Relaxed surfaces of SrHf7O15 (P-1)

Miller indices refer to the conventional cell with roughly a = 7.3 Å, b = 7.3 Å, c = 10.2 Å, alpha = 88.4°, beta = 88.3°, gamma = 90.0°. A slab's termination, or an adsorbate's site, needn't be the most stable one. Unless it was free, the lattice is the bulk crystal's, which may come from another functional.

A (101) slab (28 Hf, 60 O and 4 Sr atoms), relaxed in r2SCAN with the first 38 atoms held:
92
Lattice="7.3681 0 0 0.3031 12.4152 0 0 0 26.5306" pbc="T T F"
O 4.259 7.336 10.873
O 3.69 0.806 11.136
O 2.526 10.357 11.201
Hf 4.112 5.233 11.614
Hf 4.301 11.279 11.626
Hf 0.151 5.237 11.695
Hf 0.554 11.338 11.687
Hf 2.042 1.968 11.756
Sr 5.737 2.116 11.769
Hf 5.943 8.25 11.921
Hf 2.391 8.376 11.881
O 3.559 3.415 12.135
O 2.153 6.203 12.206
O 0.447 9.311 12.191
O 0.587 3.343 12.269
O 6.18 12.066 12.472
O 1.631 0.082 12.618
O 5.757 6.112 12.599
O 4.167 9.074 12.785
O 4.11 11.537 13.745
O 2.216 2.084 13.932
O 6.342 8.114 13.912
O 2.096 8.545 14.059
O 5.821 1.992 14.325
O 7.386 4.853 14.262
O 0.461 11.3 14.339
O 4.414 4.781 14.396
Hf 5.886 12.235 14.649
Hf 2.334 12.361 14.609
Hf 0.454 2.959 14.836
Sr 2.236 6.08 14.762
Hf 5.932 6.228 14.774
Hf 0.354 9.273 14.844
Hf 3.861 2.963 14.917
Hf 3.975 9.332 14.904
O 5.75 10.254 15.329
O 4.284 7.39 15.394
O 3.714 0.86 15.657
O 6.5 11.985 7.643
O 3.867 3.212 7.82
O 2.122 6.182 7.819
O 1.883 0.495 8.112
O 0.138 3.227 8.079
O 7.318 8.851 8.198
O 5.878 6.036 8.338
O 4.421 8.888 8.253
Hf 2.053 4.115 8.513
Sr 2.283 10.278 8.586
Hf 7.35 0.824 8.73
Hf 5.627 3.979 8.698
Hf 5.97 10.335 8.7
Hf 0.409 7.021 8.827
Hf 3.8 7.097 8.878
Hf 3.611 1.181 8.993
O 5.551 1.885 9.267
O 4.338 11.586 9.312
O 3.676 5.065 9.632
O 2.106 7.973 9.748
O 7.642 11.237 9.691
O 2.359 2.581 9.815
O 0.916 5.094 9.86
O 0.397 1.016 10.73
O 5.856 4.344 10.722
O 7.133 7.148 10.73
O 5.631 9.945 10.775
O 0.84 1.048 15.801
O 2.117 3.852 15.809
O 0.208 7.18 15.8
O 2.646 10.666 15.755
O 7.057 3.102 16.671
O 5.615 5.615 16.716
O 5.868 0.222 16.783
O 0.635 9.374 16.839
O 4.297 3.131 16.899
O 3.938 9.025 17.219
O 2.422 6.311 17.264
Hf 4.363 7.015 17.538
Hf 4.174 1.099 17.653
Hf 0.196 1.175 17.704
Hf 2.347 4.217 17.833
Hf 0.624 7.372 17.801
Hf 2.307 10.276 17.831
Sr 5.993 10.333 17.945
Hf 5.92 4.08 18.018
O 2.096 2.16 18.193
O 3.855 11.723 18.277
O 0.958 11.76 18.333
O 6.09 7.701 18.419
O 0.467 4.969 18.452
O 5.851 2.014 18.712
O 4.107 4.984 18.711
O 1.777 8.626 18.887
